Relaxed structures: In0.3125Ga0.6875N/GaN on ZnO(10−10)

Each layer is strained to the substrate's lattice, and an alloy is one quasirandom cell.

A superlattice of the two layers (Ga54In10N64), relaxed in r2SCAN:
128
Lattice="10.428 0 0 0 6.456 0 0 0 22.5612" pbc="T T T"
N 0.607 1.728 0.863
N 5.823 1.741 0.938
N 0.638 4.731 0.864
N 5.982 4.736 0.925
Ga 3.891 1.648 1.027
Ga 9.113 1.643 0.992
In 3.878 4.8 0.964
Ga 9.117 4.808 0.992
In 1.257 0.015 1.887
Ga 1.245 3.215 1.893
In 6.519 0.024 1.957
N 8.647 -0.001 1.956
Ga 6.536 3.224 1.959
N 8.47 3.22 1.97
N 3.397 0.086 2.057
N 3.19 3.135 2.069
N 0.525 3.244 3.669
N 0.515 6.438 3.82
Ga 3.987 0.006 3.907
Ga 3.978 3.22 3.862
N 5.935 3.229 3.857
Ga 9.045 3.235 3.851
Ga 9.056 6.445 3.887
N 5.916 0.007 3.987
In 1.256 1.635 4.801
N 3.372 1.624 4.753
In 1.316 4.82 4.817
Ga 6.556 1.619 4.851
N 8.507 1.622 4.856
N 3.443 4.83 4.873
Ga 6.507 4.845 4.866
N 8.461 4.83 4.865
N 6.019 1.531 6.701
N 5.867 4.948 6.707
N 0.616 1.516 6.802
In 3.915 1.581 6.786
Ga 9.104 1.586 6.765
N 0.586 4.935 6.775
Ga 3.94 4.867 6.793
Ga 9.1 4.861 6.751
N 8.653 3.229 7.741
Ga 1.254 6.432 7.75
N 8.477 6.444 7.73
Ga 6.552 6.452 7.716
In 1.266 3.246 7.805
In 6.532 3.255 7.779
N 3.208 6.341 7.844
N 3.414 3.335 7.86
N 0.543 6.451 9.523
Ga 3.981 6.433 9.646
N 5.933 6.454 9.607
Ga 9.055 6.451 9.611
N 0.521 3.229 9.74
Ga 3.991 3.249 9.719
Ga 9.058 3.227 9.674
N 5.918 3.231 9.81
N 3.433 1.598 10.598
Ga 6.518 1.586 10.638
N 8.472 1.595 10.611
N 3.429 4.858 10.645
Ga 6.521 4.87 10.646
N 8.473 4.857 10.616
In 1.307 1.571 10.68
In 1.306 4.882 10.691
Ga 3.938 1.606 12.489
N 5.89 1.599 12.498
Ga 9.084 1.607 12.497
Ga 3.942 4.848 12.511
Ga 9.082 4.846 12.5
N 5.894 4.856 12.504
N 0.601 1.602 12.675
N 0.598 4.852 12.681
N 3.257 0.002 13.401
Ga 6.513 0.001 13.43
N 8.46 0 13.416
N 3.26 3.224 13.388
Ga 6.511 3.226 13.403
N 8.461 3.226 13.403
Ga 1.286 3.226 13.495
Ga 1.287 6.455 13.519
Ga 3.9 3.227 15.246
N 5.862 3.228 15.25
Ga 3.9 0 15.253
N 5.86 0 15.264
N 0.646 3.228 15.323
Ga 9.111 3.228 15.257
N 0.643 6.454 15.336
Ga 9.112 6.455 15.263
N 3.254 1.615 16.144
Ga 1.289 1.613 16.2
Ga 6.507 1.614 16.162
N 8.466 1.614 16.163
Ga 1.291 4.841 16.205
N 3.256 4.841 16.155
Ga 6.504 4.842 16.166
N 8.466 4.841 16.167
N 0.638 1.609 18.023
Ga 3.902 1.613 17.982
N 5.862 1.61 18.003
Ga 9.105 1.612 18.013
N 0.642 4.847 18.032
Ga 3.898 4.844 18.005
N 5.86 4.847 18.009
Ga 9.107 4.843 18.018
Ga 1.286 0.005 18.924
N 3.253 0.014 18.895
Ga 6.5 0.003 18.927
N 8.461 0.002 18.929
Ga 1.287 3.223 18.897
N 3.251 3.215 18.882
Ga 6.501 3.227 18.901
N 8.459 3.226 18.917
Ga 3.892 0.017 20.741
N 0.627 3.214 20.706
Ga 3.893 3.213 20.723
N 5.853 3.231 20.731
N 0.633 0.015 20.759
N 5.858 0.002 20.783
Ga 9.102 0.011 20.782
Ga 9.103 3.218 20.765
N 3.194 4.839 21.523
Ga 1.285 1.639 21.635
Ga 1.248 4.819 21.599
Ga 6.533 4.821 21.648
N 3.254 1.619 21.707
Ga 6.484 1.642 21.676
N 8.444 1.618 21.704
N 8.488 4.838 21.686
